Relaxed structures from a DFT study of P on In's site in InP (F-43m)

They can include metastable forms, forms that only their symmetry keeps from distorting, and reference structures, such as a clean host or a free molecule. Many lattices were held, and may come from another functional. Learned potentials proposed many of the starting structures, and made any amorphous part.

A supercell with the defect (107 In and 109 P atoms), relaxed in r2SCAN:
216
Lattice="0 0 17.7201 0 17.7203 0 -17.7203 0 0" pbc="T T T"
In -5.896 0.001 -0.001
In -11.846 5.877 0.006
In -0.001 5.896 -0.001
In -14.766 8.853 -0.001
In -8.859 8.859 0.002
In -17.704 11.8 0.016
In -11.807 11.807 0.008
In -5.876 11.846 0.006
In -14.746 14.746 0.012
In -8.853 14.766 -0.001
In -11.8 17.704 0.017
P -16.95 16.95 0.771
P -16.337 1.295 1.383
P -4.411 1.511 1.427
P -1.511 4.411 1.427
P -1.295 16.337 1.383
P -10.33 1.478 1.476
P -13.352 4.366 1.457
P -7.379 4.429 1.472
P -16.247 7.38 1.473
P -10.349 7.366 1.469
P -4.428 7.379 1.472
P -13.284 10.325 1.478
P -7.366 10.349 1.469
P -1.478 10.33 1.476
P -16.23 13.271 1.49
P -10.325 13.284 1.478
P -4.367 13.353 1.457
P -13.271 16.23 1.491
P -7.38 16.247 1.473
In -2.907 0.068 2.883
In -11.818 2.949 2.945
In -5.89 2.95 2.935
In -0.069 2.907 2.883
In -14.779 5.889 2.941
In -8.858 5.901 2.948
In -2.95 5.89 2.936
In -5.901 8.858 2.948
In -2.949 11.818 2.945
In -5.89 14.779 2.941
In -8.853 0.001 2.954
In -11.812 8.848 2.956
In -0.001 8.853 2.954
In -14.756 11.794 2.965
In -8.848 11.812 2.956
In -17.709 14.746 2.974
In -11.794 14.755 2.965
In -14.746 17.709 2.974
P -13.28 1.479 4.441
P -7.369 1.478 4.42
P -1.468 1.468 4.448
P -16.263 4.366 4.368
P -10.342 4.427 4.421
P -4.429 4.429 4.425
P -13.298 7.364 4.422
P -7.385 7.385 4.421
P -1.478 7.369 4.42
P -16.242 10.325 4.436
P -10.335 10.335 4.427
P -4.427 10.342 4.421
P -13.285 13.284 4.436
P -7.364 13.298 4.423
P -1.479 13.28 4.441
P -16.23 16.23 4.449
P -10.325 16.242 4.436
P -4.367 16.263 4.368
In -14.776 2.949 5.902
In -8.857 2.949 5.896
In -2.958 2.957 5.91
In -17.714 5.877 5.874
In -11.813 5.902 5.907
In -5.909 5.909 5.899
In -14.764 8.848 5.908
In -8.859 8.859 5.902
In -2.949 8.857 5.896
In -17.712 11.807 5.914
In -11.81 11.81 5.911
In -5.902 11.814 5.907
In -14.756 14.756 5.926
In -8.848 14.764 5.908
In -2.949 14.776 5.902
In -17.704 17.703 5.92
In -11.807 17.712 5.913
In -5.877 17.714 5.874
P -16.244 1.478 7.39
P -10.336 1.478 7.384
P -4.43 1.473 7.379
P -13.299 4.427 7.378
P -7.388 4.432 7.374
P -1.473 4.43 7.379
P -16.251 7.366 7.372
P -10.34 7.385 7.38
P -4.432 7.388 7.373
P -13.294 10.334 7.386
P -7.385 10.34 7.38
P -1.478 10.336 7.385
P -16.242 13.284 7.396
P -10.335 13.294 7.386
P -4.427 13.299 7.379
P -13.284 16.242 7.396
P -1.478 16.244 7.391
P -7.366 16.251 7.372
In -14.766 0.001 8.867
In -2.954 0.007 8.867
In -11.824 2.949 8.863
In -5.913 2.954 8.851
In -0.007 2.954 8.867
In -14.773 5.901 8.862
In -8.865 5.905 8.856
In -2.954 5.912 8.851
In -17.718 8.859 8.861
In -11.818 8.859 8.862
In -5.905 8.865 8.856
In -14.764 11.812 8.873
In -8.859 11.818 8.861
In -2.949 11.824 8.863
In -11.812 14.764 8.873
In -5.901 14.773 8.862
In -0.001 14.766 8.867
In -8.859 17.718 8.861
P -7.384 1.477 10.336
P -1.48 1.48 10.343
P -16.248 4.429 10.341
P -10.347 4.432 10.332
P -4.438 4.438 10.322
P -13.299 7.385 10.336
P -7.39 7.39 10.33
P -1.477 7.384 10.336
P -10.34 10.34 10.336
P -4.432 10.347 10.332
P -7.385 13.299 10.335
P -16.247 16.247 10.34
P -4.429 16.248 10.341
P -13.3 1.478 10.351
P -16.252 10.349 10.354
P -13.298 13.298 10.356
P -1.478 13.3 10.351
P -10.349 16.252 10.354
In -5.899 0.007 11.821
In -0.001 0.001 11.824
In -14.785 2.95 11.83
In -8.869 2.955 11.808
In -2.966 2.966 11.808
In -11.821 5.908 11.812
In -5.912 5.912 11.808
In -0.007 5.899 11.821
In -14.773 8.858 11.819
In -8.865 8.864 11.815
In -2.955 8.869 11.808
In -17.714 11.846 11.844
In -11.814 11.814 11.818
In -5.909 11.821 11.812
In -14.78 14.78 11.831
In -8.858 14.773 11.819
In -2.95 14.785 11.831
In -11.846 17.714 11.843
P -16.294 1.511 13.309
P -10.341 1.473 13.29
P -4.432 1.491 13.288
P -13.295 4.429 13.291
P -7.398 4.438 13.282
P -1.491 4.432 13.288
P -16.248 7.379 13.292
P -10.347 7.388 13.288
P -4.438 7.398 13.282
P -13.299 10.342 13.293
P -7.388 10.347 13.288
P -1.473 10.342 13.29
P -10.342 13.299 13.293
P -4.429 13.295 13.291
P -7.379 16.248 13.291
P -1.511 16.294 13.309
P -16.263 13.353 13.354
P -13.352 16.263 13.354
In -8.854 0.007 14.766
In -14.837 0.069 14.813
In -2.886 0.141 14.834
In -0.141 2.886 14.834
In -11.81 2.957 14.763
In -5.913 2.966 14.754
In -14.785 5.89 14.77
In -8.869 5.913 14.766
In -2.966 5.913 14.754
In -11.824 8.857 14.771
In -5.912 8.869 14.766
In -0.007 8.854 14.766
In -14.776 11.818 14.771
In -8.857 11.824 14.771
In -2.957 11.81 14.763
In -11.819 14.776 14.771
In -5.89 14.785 14.77
In -0.069 14.837 14.813
P -7.377 1.479 16.241
P -16.294 4.411 16.209
P -10.341 4.43 16.247
P -4.432 4.432 16.229
P -13.3 7.369 16.242
P -7.384 7.384 16.243
P -1.48 7.377 16.241
P -16.244 10.33 16.242
P -10.336 10.336 16.242
P -4.43 10.342 16.247
P -13.28 13.28 16.241
P -7.369 13.3 16.242
P -10.33 16.244 16.242
P -4.411 16.294 16.209
P -13.272 1.468 16.252
P -1.468 13.273 16.252
P -1.301 1.301 16.42
P -16.337 16.337 16.425
In -2.887 2.887 17.579
In -14.837 2.907 17.651
In -8.854 2.954 17.713
In -5.899 5.9 17.713
In -2.954 8.854 17.713
In -2.908 14.837 17.652
